Relaxed structures: Fm-3m Pt(100) on Fd-3m YPt2(100)

4 cells of Pt(100) on 1 of YPt2(100), with [01-1] along [011]; the film is strained by −3.0% and −3.0% in the plane and +4.4% along its normal. The learned potential PET-MAD placed the film on the substrate, for up to three pairs of terminations. DFT then relaxed up to 6 Å on each side of the interface, with the rest of the substrate held and the rest of the film rigid, and the same atoms of each slab alone.

The interface (Pt38Y7), relaxed in r2SCAN+rVV10:
45
Lattice="5.3971 0 0 0 5.3971 0 0 0 38.4" pbc="T T F"
Y 2.321 0.007 7.062
Pt 0.07 1.44 7.916
Pt 0.057 3.978 7.91
Y 2.628 2.708 8.964
Pt 3.808 0.01 9.542
Pt 1.11 5.396 9.955
Y 5.338 2.698 10.802
Pt 2.717 1.361 11.665
Pt 2.724 4.074 11.687
Y 0 0 12.634
Pt 1.349 2.699 13.588
Pt 4.048 2.699 13.588
Y 2.704 0.008 14.566
Pt 5.395 1.365 15.482
Pt 0 4.066 15.458
Y 2.7 2.703 16.504
Pt 1.37 0.001 17.306
Pt 4.04 0 17.312
Y 0.003 2.703 18.685
Pt 2.702 1.372 19.176
Pt 2.701 4.025 19.177
Pt 1.324 5.394 21.135
Pt 4.085 5.394 21.133
Pt 1.342 2.695 21.178
Pt 4.064 2.695 21.178
Pt 0.006 1.339 23.193
Pt 2.705 1.336 23.247
Pt 0.006 4.049 23.192
Pt 2.705 4.052 23.246
Pt 1.352 2.693 25.262
Pt 4.059 2.693 25.261
Pt 1.351 5.392 25.278
Pt 4.06 5.392 25.279
Pt 0.007 1.343 27.319
Pt 2.706 1.343 27.319
Pt 0.007 4.042 27.319
Pt 2.706 4.042 27.319
Pt 1.355 2.692 29.367
Pt 4.054 2.692 29.367
Pt 1.355 5.391 29.367
Pt 4.054 5.391 29.367
Pt 0.006 1.345 31.367
Pt 2.704 1.345 31.367
Pt 0.006 4.044 31.367
Pt 2.704 4.044 31.367

The strained slab of Fm-3m Pt(100) alone (Pt24), relaxed in r2SCAN+rVV10:
24
Lattice="5.3971 0 0 0 5.3971 0 0 0 24" pbc="T T F"
Pt 1.359 2.696 6.921
Pt 4.058 2.694 6.922
Pt 1.358 5.394 6.921
Pt 4.057 5.393 6.921
Pt 0.01 1.345 8.924
Pt 2.709 1.345 8.924
Pt 0.01 4.043 8.924
Pt 2.709 4.043 8.924
Pt 1.361 2.692 10.96
Pt 4.06 2.691 10.96
Pt 1.361 5.39 10.96
Pt 4.059 5.389 10.96
Pt 0.013 1.339 13.019
Pt 2.712 1.339 13.019
Pt 0.013 4.038 13.019
Pt 2.712 4.038 13.019
Pt 1.361 2.688 15.067
Pt 4.06 2.688 15.067
Pt 1.361 5.386 15.067
Pt 4.06 5.386 15.067
Pt 0.012 1.341 17.067
Pt 2.71 1.341 17.067
Pt 0.012 4.04 17.067
Pt 2.71 4.04 17.067

The interface (Pt38Y7), relaxed in r2SCAN+rVV10:
45
Lattice="5.3971 0 0 0 5.3971 0 0 0 38.4" pbc="T T F"
Pt 0.001 3.992 7.239
Pt 0.001 1.44 7.259
Y 2.698 2.71 7.802
Pt 1.34 0.001 9.059
Pt 4.061 5.395 9.061
Y 0.003 2.704 9.888
Pt 2.7 1.362 10.899
Pt 2.697 4.05 10.911
Y 0.001 0.001 11.849
Pt 1.349 2.699 12.785
Pt 4.048 2.699 12.785
Y 2.699 0 13.739
Pt 0.001 4.113 14.636
Pt 0.001 1.424 14.74
Y 2.699 2.703 15.673
Pt 1.388 0 16.537
Pt 4.014 5.396 16.538
Y 0 2.742 17.527
Pt 2.702 1.391 18.522
Pt 2.702 4.063 18.558
Y 0.006 0.048 19.075
Pt 1.377 1.48 20.94
Pt 4.03 1.479 20.938
Pt 1.379 4.089 20.98
Pt 4.032 4.087 20.978
Pt 0.007 0.084 22.998
Pt 2.706 0.082 23.035
Pt 0.007 2.775 23.051
Pt 2.705 2.772 23.112
Pt 1.351 1.42 25.101
Pt 4.06 1.42 25.101
Pt 1.351 4.132 25.102
Pt 4.06 4.131 25.101
Pt 0.006 0.077 27.152
Pt 2.705 0.077 27.152
Pt 0.006 2.775 27.152
Pt 2.705 2.775 27.152
Pt 1.354 1.425 29.2
Pt 4.053 1.425 29.2
Pt 1.354 4.124 29.2
Pt 4.053 4.124 29.2
Pt 0.005 0.078 31.2
Pt 2.703 0.078 31.2
Pt 0.005 2.777 31.2
Pt 2.703 2.777 31.2

The interface (Pt38Y7), relaxed in r2SCAN+rVV10:
45
Lattice="5.3971 0 0 0 5.3971 0 0 0 38.4" pbc="T T F"
Pt 5.396 3.513 6.989
Y 2.7 2.642 7.498
Pt 1.296 0.063 8.383
Pt 4.094 0.061 8.382
Y 0.003 2.597 9.481
Pt 2.698 1.362 10.276
Pt 2.697 4.079 10.281
Y 0 5.351 11.274
Pt 1.349 2.699 12.188
Pt 4.048 2.699 12.188
Y 2.699 0 13.142
Pt 0 1.349 14.096
Pt 0 4.048 14.096
Y 2.751 2.691 15.05
Pt 3.949 0.024 15.933
Pt 1.284 5.394 16.042
Y 0.135 2.655 16.894
Pt 2.703 3.903 17.793
Pt 2.703 1.228 17.992
Y 0.183 5.356 18.952
Pt 4.405 2.681 19.36
Pt 2.644 1.203 20.86
Pt 2.716 3.954 21.157
Pt 0.034 1.291 21.366
Pt 0.074 3.994 21.355
Pt 1.427 2.625 23.298
Pt 4.057 2.627 23.307
Pt 1.416 5.336 23.282
Pt 4.059 5.334 23.279
Pt 0.045 1.288 25.317
Pt 2.744 1.282 25.345
Pt 2.747 3.985 25.335
Pt 0.049 3.989 25.351
Pt 1.396 2.637 27.391
Pt 4.095 2.637 27.391
Pt 1.396 5.336 27.391
Pt 4.095 5.336 27.391
Pt 0.046 1.287 29.439
Pt 2.744 1.287 29.439
Pt 0.046 3.986 29.439
Pt 2.744 3.986 29.439
Pt 1.395 2.639 31.439
Pt 4.093 2.639 31.439
Pt 1.395 5.337 31.439
Pt 4.093 5.337 31.439
